Relaxed crystal structures

PbSn(BO3)2 (R-3), relaxed in r2SCAN:
{"group": "R-3", "cell": {"a": 4.979, "c": 16.951}, "sites": [["Pb", "3a", 0, 0, 0], ["Sn", "3b", 0, 0, 0.5], ["B", "6c", 0, 0, 0.2347], ["O", "18f", 0.0357, 0.4192, 0.9044]]}

PbTi(BO3)2 (R-3), relaxed in r2SCAN:
{"group": "R-3", "cell": {"a": 4.935, "c": 16.234}, "sites": [["Ti", "3a", 0, 0, 0], ["Pb", "3b", 0, 0, 0.5], ["B", "6c", 0, 0, 0.2652], ["O", "18f", 0.0262, 0.4322, 0.4038]]}

TiSn(BO3)2 (R3), relaxed in r2SCAN:
{"group": "R3", "cell": {"a": 4.882, "c": 16.96}, "sites": [["Ti", "3a", 0, 0, 0], ["Sn", "3a", 0, 0, 0.4851], ["B", "3a", 0, 0, 0.2751], ["B", "3a", 0, 0, 0.7414], ["O", "9b", 0.0319, 0.4075, 0.4104], ["O", "9b", 0.9751, 0.5696, 0.6075]]}

ZrSn(BO3)2 (R-3), relaxed in r2SCAN:
{"group": "R-3", "cell": {"a": 5.044, "c": 16.556}, "sites": [["Zr", "3a", 0, 0, 0], ["Sn", "3b", 0, 0, 0.5], ["B", "6c", 0, 0, 0.2592], ["O", "18f", 0.0383, 0.4245, 0.4081]]}
